Relaxed crystal structures

GeW6O18 (Amm2), relaxed in r2SCAN:
{"group": "Amm2", "cell": {"a": 22.617, "b": 13.008, "c": 7.459}, "sites": [["Ge", "2a", 0, 0, -0.0036], ["Ge", "4c", 0.1476, 0, 0.2186], ["W", "2a", 0, 0, 0.5838], ["W", "2b", 0.5, 0, 0.6426], ["W", "4c", 0.1682, 0, 0.6262], ["W", "4c", 0.335, 0, 0.563], ["W", "4d", 0, 0.2481, 0.3503], ["W", "4e", 0.5, 0.2396, 0.3796], ["W", "8f", 0.1677, 0.2487, 0.8571], ["W", "8f", 0.3344, 0.2592, 0.3235], ["O", "4c", 0.0837, 0, 0.6065], ["O", "4c", 0.2491, 0, 0.5913], ["O", "4c", 0.4166, 0, 0.6041], ["O", "4d", 0, 0.095, 0.8126], ["O", "4d", 0, 0.1081, 0.4256], ["O", "4d", 0, 0.2187, 0.1048], ["O", "4e", 0.5, 0.1062, 0.4327], ["O", "4e", 0.5, 0.1061, 0.7934], ["O", "4e", 0.5, 0.216, 0.1083], ["O", "8f", 0.0835, 0.252, 0.351], ["O", "8f", 0.1637, 0.0952, 0.3942], ["O", "8f", 0.1683, 0.1078, 0.7829], ["O", "8f", 0.1663, 0.2196, 0.1011], ["O", "8f", 0.2499, 0.2453, 0.3519], ["O", "8f", 0.3343, 0.1062, 0.4102], ["O", "8f", 0.3312, 0.1068, 0.7694], ["O", "8f", 0.3332, 0.2155, 0.0935], ["O", "8f", 0.4168, 0.2484, 0.8494]]}
